Relaxed structures: R-3m PtCoO2(0001) on Fm-3m LaTe(100)

15 cells of PtCoO2(0001) on 5 of LaTe(100), with [5-720] along [01-3]; the film is strained by +2.7% and −1.2% in the plane and −0.1% along its normal. The learned potential PET-MAD placed the film on the substrate, for up to three pairs of terminations. DFT then relaxed up to 6 Å on each side of the interface, with the rest of the substrate held and the rest of the film rigid, and the same atoms of each slab alone.

The interface (30 Co, 20 La, 60 O, 30 Pt and 20 Te atoms), relaxed in r2SCAN+rVV10:
160
Lattice="4.5725 9.1449 0 -9.1449 4.5725 0 0 0 36" pbc="T T F"
Te -9.13 4.565 6.562
Te -4.557 4.565 6.562
Te 0.015 4.565 6.562
Te -4.557 9.137 6.562
Te 0.015 9.137 6.562
La -2.271 2.28 6.974
La -6.843 6.853 6.974
La -2.271 6.853 6.974
La 2.302 6.853 6.974
La -2.271 11.425 6.974
La -4.565 4.566 9.894
La 0.008 4.566 9.894
La -4.565 9.139 9.894
La 0.008 9.139 9.894
La -4.565 13.711 9.894
Te -2.278 2.281 10.049
Te -6.85 6.853 10.049
Te -2.278 6.853 10.049
Te 2.295 6.853 10.049
Te -2.278 11.426 10.049
Te -9.129 4.568 13.231
Te -4.56 4.574 13.243
Te 0.005 4.569 13.229
La -6.85 6.86 13.241
La 2.294 6.859 13.241
Te -4.563 9.147 13.236
Te 0.007 9.143 13.203
La -2.273 2.276 13.285
La -2.275 6.86 13.295
La -2.274 11.431 13.325
Te -2.331 2.107 16.398
Te -6.903 6.944 16.382
Te 2.224 6.91 16.351
Te -2.224 6.959 16.42
Te -2.173 11.442 16.451
La -4.537 5.138 17.743
La -4.808 9.493 17.726
La -4.415 13.556 17.663
La -0.221 4.099 17.783
La 0.138 8.993 17.769
O -6.479 9.359 19.449
O -4.665 11.503 19.399
O -1.006 0.525 19.512
O 0.785 2.694 19.471
O -1.885 3.326 19.51
O -7.434 4.488 19.465
O -0.094 5.456 19.549
O -2.892 5.968 19.544
O -5.534 6.574 19.498
O 1.673 7.612 19.515
O -3.739 8.737 19.531
O -4.669 3.864 19.561
O -1.022 8.17 19.567
O 0.799 10.289 19.554
O -1.911 10.859 19.58
Co 2.92 6.438 20.45
Co -0.719 2.171 20.504
Co -3.447 2.763 20.512
Co -6.226 3.34 20.502
Co 1.123 4.295 20.508
Co -1.646 4.905 20.534
Co -7.129 6.109 20.465
Co 0.195 7.057 20.537
Co -2.562 7.617 20.515
Co -5.3 8.228 20.505
Co 2.018 9.168 20.523
Co -3.457 10.382 20.5
Co -4.382 13.116 20.523
Co -4.387 5.493 20.577
Co -0.741 9.79 20.567
O 0.484 1.027 21.449
O -6.837 7.719 21.44
O -5.036 9.873 21.432
O -2.247 1.654 21.464
O -0.411 3.784 21.464
O -3.165 4.364 21.486
O -5.965 4.99 21.461
O 1.418 5.917 21.453
O -1.362 6.525 21.478
O -4.1 7.123 21.477
O 3.224 8.029 21.45
O 0.495 8.656 21.488
O -2.288 9.252 21.48
O -0.426 11.414 21.478
O -3.187 11.989 21.456
Pt -6.832 7.732 23.448
Pt -5.019 9.871 23.442
Pt 0.483 1.028 23.45
Pt -2.253 1.65 23.457
Pt -0.416 3.779 23.457
Pt -3.167 4.375 23.467
Pt -5.94 4.997 23.455
Pt 1.407 5.912 23.452
Pt -1.353 6.525 23.463
Pt -4.094 7.127 23.463
Pt 3.23 8.037 23.452
Pt 0.493 8.651 23.467
Pt -2.272 9.261 23.463
Pt -0.429 11.406 23.462
Pt -3.178 11.996 23.454
O 0.488 1.033 25.446
O -2.256 1.643 25.446
O -0.427 3.776 25.446
O -3.17 4.386 25.446
O -5.914 4.996 25.446
O 1.402 5.91 25.446
O -1.341 6.52 25.446
O -4.085 7.129 25.446
O -6.828 7.739 25.446
O 3.231 8.044 25.446
O 0.488 8.654 25.446
O -2.256 9.263 25.446
O -4.999 9.873 25.446
O -0.427 11.397 25.446
O -3.17 12.007 25.446
Co 0.775 2.653 26.399
Co -1.969 3.263 26.399
Co -4.712 3.872 26.399
Co -7.456 4.482 26.399
Co -0.14 5.396 26.399
Co -2.883 6.006 26.399
Co -5.627 6.616 26.399
Co 1.689 7.53 26.399
Co -1.054 8.14 26.399
Co -3.798 8.75 26.399
Co -6.541 9.359 26.399
Co 3.518 9.664 26.399
Co 0.775 10.274 26.399
Co -1.969 10.883 26.399
Co -4.712 11.493 26.399
O -0.765 2.14 27.329
O -3.508 2.749 27.329
O -6.252 3.359 27.329
O 1.064 4.274 27.329
O -1.679 4.883 27.329
O -4.423 5.493 27.329
O -7.166 6.103 27.329
O 2.893 6.407 27.329
O 0.15 7.017 27.329
O -2.594 7.627 27.329
O -5.337 8.236 27.329
O 1.979 9.151 27.329
O -0.765 9.761 27.329
O -3.508 10.37 27.329
O -4.423 13.114 27.329
Pt -0.755 2.161 29.419
Pt -3.499 2.771 29.419
Pt -6.242 3.381 29.419
Pt 1.074 4.295 29.419
Pt -1.67 4.905 29.419
Pt -4.413 5.514 29.419
Pt -7.157 6.124 29.419
Pt 2.903 6.429 29.419
Pt 0.159 7.039 29.419
Pt -2.584 7.648 29.419
Pt -5.328 8.258 29.419
Pt 1.988 9.172 29.419
Pt -0.755 9.782 29.419
Pt -3.499 10.392 29.419
Pt -4.413 13.135 29.419

The strained slab of R-3m PtCoO2(0001) alone (30 Co, 60 O and 30 Pt atoms), relaxed in r2SCAN+rVV10:
120
Lattice="4.5725 9.1449 0 -9.1449 4.5725 0 0 0 23.04" pbc="T T F"
O -1.019 0.535 6.599
O 0.81 2.669 6.599
O -1.934 3.279 6.599
O -4.677 3.889 6.599
O -7.421 4.498 6.599
O -0.105 5.413 6.599
O -2.848 6.022 6.599
O -5.592 6.632 6.599
O 1.724 7.547 6.599
O -1.019 8.156 6.599
O -3.763 8.766 6.599
O -6.506 9.376 6.599
O 0.81 10.29 6.599
O -1.934 10.9 6.599
O -4.677 11.509 6.599
Co -0.725 2.158 7.474
Co -3.469 2.767 7.474
Co -6.212 3.377 7.474
Co 1.104 4.291 7.474
Co -1.64 4.901 7.474
Co -4.383 5.511 7.474
Co -7.127 6.12 7.474
Co 2.933 6.425 7.474
Co 0.189 7.035 7.474
Co -2.554 7.644 7.474
Co -5.298 8.254 7.474
Co 2.018 9.169 7.474
Co -0.725 9.778 7.474
Co -3.469 10.388 7.474
Co -4.383 13.132 7.474
O 0.476 1.034 8.468
O -2.268 1.643 8.468
O -0.439 3.777 8.468
O -3.182 4.387 8.468
O -5.926 4.997 8.468
O 1.39 5.911 8.468
O -1.353 6.521 8.468
O -4.097 7.13 8.468
O -6.84 7.74 8.468
O 3.219 8.045 8.468
O 0.476 8.655 8.468
O -2.268 9.264 8.468
O -5.011 9.874 8.468
O -0.439 11.398 8.468
O -3.182 12.008 8.468
Pt 0.48 1.034 10.447
Pt -2.264 1.643 10.447
Pt -0.435 3.777 10.447
Pt -3.178 4.387 10.447
Pt -5.922 4.997 10.447
Pt 1.394 5.911 10.447
Pt -1.349 6.521 10.447
Pt -4.093 7.13 10.447
Pt -6.836 7.74 10.447
Pt 3.223 8.045 10.447
Pt 0.48 8.655 10.447
Pt -2.264 9.264 10.447
Pt -5.007 9.874 10.447
Pt -0.435 11.398 10.447
Pt -3.178 12.008 10.447
O 0.48 1.034 12.449
O -2.263 1.644 12.449
O -0.434 3.777 12.449
O -3.178 4.387 12.449
O -5.921 4.997 12.449
O 1.395 5.911 12.449
O -1.349 6.521 12.449
O -4.092 7.131 12.449
O -6.836 7.74 12.449
O 3.224 8.045 12.449
O 0.48 8.655 12.449
O -2.263 9.264 12.449
O -5.007 9.874 12.449
O -0.434 11.398 12.449
O -3.178 12.008 12.449
Co 0.767 2.654 13.402
Co -1.976 3.264 13.402
Co -4.72 3.873 13.402
Co -7.463 4.483 13.402
Co -0.147 5.398 13.402
Co -2.891 6.007 13.402
Co -5.634 6.617 13.402
Co 1.682 7.531 13.402
Co -1.062 8.141 13.402
Co -3.805 8.751 13.402
Co -6.549 9.36 13.402
Co 3.511 9.665 13.402
Co 0.767 10.275 13.402
Co -1.976 10.884 13.402
Co -4.72 11.494 13.402
O -0.772 2.141 14.332
O -3.515 2.751 14.332
O -6.259 3.36 14.332
O 1.057 4.275 14.332
O -1.686 4.884 14.332
O -4.43 5.494 14.332
O -7.173 6.104 14.332
O 2.886 6.409 14.332
O 0.143 7.018 14.332
O -2.601 7.628 14.332
O -5.344 8.238 14.332
O 1.972 9.152 14.332
O -0.772 9.762 14.332
O -3.515 10.371 14.332
O -4.43 13.115 14.332
Pt -0.762 2.162 16.422
Pt -3.506 2.772 16.422
Pt -6.249 3.382 16.422
Pt 1.067 4.296 16.422
Pt -1.677 4.906 16.422
Pt -4.42 5.516 16.422
Pt -7.164 6.125 16.422
Pt 2.896 6.43 16.422
Pt 0.152 7.04 16.422
Pt -2.591 7.649 16.422
Pt -5.335 8.259 16.422
Pt 1.981 9.174 16.422
Pt -0.762 9.783 16.422
Pt -3.506 10.393 16.422
Pt -4.42 13.136 16.422

The interface (30 Co, 20 La, 60 O, 30 Pt and 20 Te atoms), relaxed in r2SCAN+rVV10:
160
Lattice="4.5725 9.1449 0 -9.1449 4.5725 0 0 0 35.84" pbc="T T F"
Te -9.13 4.565 6.79
Te -4.557 4.565 6.79
Te 0.015 4.565 6.79
Te -4.557 9.137 6.79
Te 0.015 9.137 6.79
La -2.271 2.28 7.203
La -6.843 6.853 7.203
La -2.271 6.853 7.203
La 2.302 6.853 7.203
La -2.271 11.425 7.203
La -4.565 4.566 10.123
La 0.008 4.566 10.123
La -4.565 9.139 10.123
La 0.008 9.139 10.123
La -4.565 13.711 10.123
Te -2.278 2.281 10.278
Te -6.85 6.853 10.278
Te -2.278 6.853 10.278
Te 2.295 6.853 10.278
Te -2.278 11.426 10.278
Te -9.132 4.579 13.425
Te -4.563 4.569 13.423
Te 0.011 4.58 13.415
Te -4.56 9.144 13.428
Te 0.011 9.14 13.415
La -2.276 6.847 13.468
La -6.862 6.869 13.486
La 2.301 6.872 13.468
La -2.262 11.426 13.484
La -2.275 2.289 13.571
Te -2.28 6.82 16.611
Te 2.311 6.897 16.614
Te -6.898 6.916 16.668
Te -2.214 11.379 16.66
Te -2.273 2.295 16.799
La 0.024 4.563 16.797
La -4.678 4.678 16.817
La -4.555 9.154 16.84
La 0.016 9.155 16.796
La -4.447 13.615 16.822
Pt -1.353 3.324 19.137
Pt -6.84 4.572 19.082
Pt -2.295 6.146 19.133
Pt -5.014 6.729 19.082
Pt -7.706 7.291 19.136
Pt 2.329 7.588 19.133
Pt -3.121 8.835 19.132
Pt -5.994 9.461 19.133
Pt 1.394 10.41 19.136
Pt -1.403 11.011 19.131
Pt -4.096 11.561 19.082
Pt -0.484 0.669 19.197
Pt -4.045 3.922 19.194
Pt 0.458 5.562 19.157
Pt -0.429 8.18 19.156
O -2.268 6.101 21.248
O 2.309 7.633 21.247
O -0.426 0.609 21.348
O -1.339 3.373 21.278
O -4.105 3.978 21.347
O -6.837 4.579 21.295
O 0.475 5.491 21.339
O -5.007 6.71 21.288
O -7.761 7.326 21.252
O -0.435 8.244 21.341
O -3.191 8.85 21.32
O -5.913 9.456 21.319
O 1.381 10.36 21.277
O -1.345 10.976 21.254
O -4.099 11.588 21.288
Co -0.144 2.239 22.246
Co -2.894 2.85 22.246
Co -5.639 3.46 22.248
Co 1.681 4.372 22.249
Co -1.06 4.98 22.244
Co -3.811 5.594 22.246
Co -6.547 6.195 22.229
Co -1.981 7.726 22.248
Co 2.596 9.247 22.243
Co -0.146 9.855 22.247
Co -2.894 10.466 22.236
Co -5.628 11.075 22.238
Co 0.769 7.118 22.255
Co -4.721 8.335 22.253
Co -3.802 13.208 22.254
O -1.687 1.722 23.205
O -4.432 2.334 23.206
O 0.136 3.861 23.207
O -2.602 4.468 23.206
O -5.352 5.082 23.209
O -8.084 5.691 23.208
O 1.978 5.989 23.208
O -0.775 6.599 23.209
O -3.518 7.208 23.207
O -6.264 7.812 23.204
O 3.794 8.124 23.207
O 1.057 8.742 23.209
O -1.69 9.347 23.208
O -4.43 9.962 23.209
O -2.602 12.081 23.204
Pt -1.684 1.727 25.208
Pt -4.428 2.336 25.208
Pt 0.145 3.86 25.208
Pt -2.599 4.47 25.208
Pt -5.343 5.08 25.208
Pt -8.086 5.689 25.208
Pt 1.974 5.994 25.208
Pt -0.77 6.604 25.208
Pt -3.514 7.213 25.208
Pt -6.257 7.823 25.208
Pt 3.802 8.128 25.208
Pt 1.059 8.738 25.208
Pt -1.685 9.347 25.208
Pt -4.428 9.957 25.208
Pt -2.599 12.091 25.208
O -1.679 1.731 27.178
O -4.422 2.341 27.178
O 0.151 3.865 27.178
O -2.593 4.474 27.178
O -5.336 5.084 27.178
O -8.08 5.694 27.178
O 1.979 5.999 27.178
O -0.764 6.608 27.178
O -3.507 7.218 27.178
O -6.251 7.828 27.178
O 3.808 8.133 27.178
O 1.065 8.742 27.178
O -1.678 9.352 27.178
O -4.422 9.961 27.178
O -2.593 12.095 27.178
Co -0.478 0.607 28.168
Co 1.351 2.74 28.168
Co -1.393 3.35 28.168
Co -4.136 3.96 28.168
Co -6.88 4.569 28.168
Co 0.436 5.484 28.168
Co -2.307 6.094 28.168
Co -5.051 6.703 28.168
Co 2.265 7.618 28.168
Co -0.478 8.227 28.168
Co -3.222 8.837 28.168
Co -5.965 9.447 28.168
Co 1.351 10.361 28.168
Co -1.393 10.971 28.168
Co -4.136 11.581 28.168
O -0.183 2.229 29.031
O -2.927 2.838 29.031
O -5.67 3.448 29.031
O 1.645 4.362 29.031
O -1.098 4.972 29.031
O -3.841 5.582 29.031
O -6.585 6.191 29.031
O 0.731 7.106 29.031
O -2.012 7.715 29.031
O -4.756 8.325 29.031
O 2.56 9.24 29.031
O -0.184 9.849 29.031
O -2.927 10.459 29.031
O -5.67 11.069 29.031
O -3.841 13.202 29.031

The strained slab of R-3m PtCoO2(0001) alone (30 Co, 60 O and 30 Pt atoms), relaxed in r2SCAN+rVV10:
120
Lattice="4.5725 9.1449 0 -9.1449 4.5725 0 0 0 23.04" pbc="T T F"
Pt -0.443 0.611 6.643
Pt -1.358 3.354 6.644
Pt -4.101 3.964 6.644
Pt -6.845 4.574 6.643
Pt 0.471 5.488 6.643
Pt -2.272 6.098 6.643
Pt -5.016 6.707 6.644
Pt -7.759 7.317 6.644
Pt 2.3 7.622 6.644
Pt -0.443 8.232 6.644
Pt -3.187 8.841 6.644
Pt -5.93 9.451 6.644
Pt 1.386 10.366 6.643
Pt -1.358 10.976 6.643
Pt -4.101 11.585 6.644
O -0.44 0.612 8.677
O -1.354 3.355 8.678
O -4.098 3.965 8.678
O -6.841 4.574 8.678
O 0.475 5.489 8.677
O -2.269 6.098 8.677
O -5.012 6.708 8.678
O -7.755 7.318 8.678
O 2.304 7.623 8.678
O -0.44 8.233 8.678
O -3.183 8.842 8.678
O -5.927 9.452 8.677
O 1.389 10.366 8.677
O -1.354 10.976 8.677
O -4.098 11.586 8.678
Co -0.151 2.232 9.634
Co -2.895 2.841 9.634
Co -5.638 3.451 9.634
Co 1.678 4.366 9.634
Co -1.066 4.976 9.634
Co -3.809 5.585 9.634
Co -6.553 6.195 9.634
Co 0.763 7.109 9.634
Co -1.98 7.719 9.634
Co -4.724 8.329 9.634
Co 2.592 9.243 9.634
Co -0.151 9.853 9.634
Co -2.895 10.462 9.634
Co -5.638 11.072 9.634
Co -3.809 13.206 9.634
O -1.692 1.719 10.598
O -4.435 2.328 10.598
O 0.137 3.852 10.597
O -2.606 4.462 10.597
O -5.35 5.071 10.597
O -8.093 5.681 10.598
O 1.966 5.986 10.598
O -0.777 6.596 10.598
O -3.521 7.205 10.597
O -6.264 7.815 10.597
O 3.795 8.12 10.597
O 1.052 8.729 10.597
O -1.692 9.339 10.597
O -4.435 9.949 10.597
O -2.606 12.083 10.597
Pt -1.687 1.721 12.599
Pt -4.431 2.331 12.599
Pt 0.142 3.855 12.599
Pt -2.602 4.465 12.599
Pt -5.345 5.074 12.599
Pt -8.089 5.684 12.599
Pt 1.971 5.989 12.599
Pt -0.773 6.598 12.599
Pt -3.516 7.208 12.599
Pt -6.26 7.818 12.599
Pt 3.8 8.122 12.599
Pt 1.056 8.732 12.599
Pt -1.687 9.342 12.599
Pt -4.431 9.951 12.599
Pt -2.602 12.085 12.599
O -1.681 1.725 14.57
O -4.425 2.335 14.57
O 0.148 3.859 14.57
O -2.596 4.469 14.57
O -5.339 5.079 14.57
O -8.083 5.688 14.57
O 1.977 5.993 14.57
O -0.767 6.603 14.57
O -3.51 7.212 14.57
O -6.254 7.822 14.57
O 3.806 8.127 14.57
O 1.062 8.737 14.57
O -1.681 9.346 14.57
O -4.425 9.956 14.57
O -2.596 12.09 14.57
Co -0.481 0.601 15.56
Co 1.348 2.735 15.56
Co -1.395 3.345 15.56
Co -4.139 3.954 15.56
Co -6.882 4.564 15.56
Co 0.434 5.478 15.56
Co -2.31 6.088 15.56
Co -5.053 6.698 15.56
Co 2.263 7.612 15.56
Co -0.481 8.222 15.56
Co -3.224 8.832 15.56
Co -5.968 9.441 15.56
Co 1.348 10.356 15.56
Co -1.395 10.965 15.56
Co -4.139 11.575 15.56
O -0.186 2.223 16.423
O -2.93 2.833 16.423
O -5.673 3.442 16.423
O 1.643 4.357 16.423
O -1.101 4.966 16.423
O -3.844 5.576 16.423
O -6.588 6.186 16.423
O 0.728 7.1 16.423
O -2.015 7.71 16.423
O -4.759 8.319 16.423
O 2.557 9.234 16.423
O -0.186 9.844 16.423
O -2.93 10.453 16.423
O -5.673 11.063 16.423
O -3.844 13.197 16.423
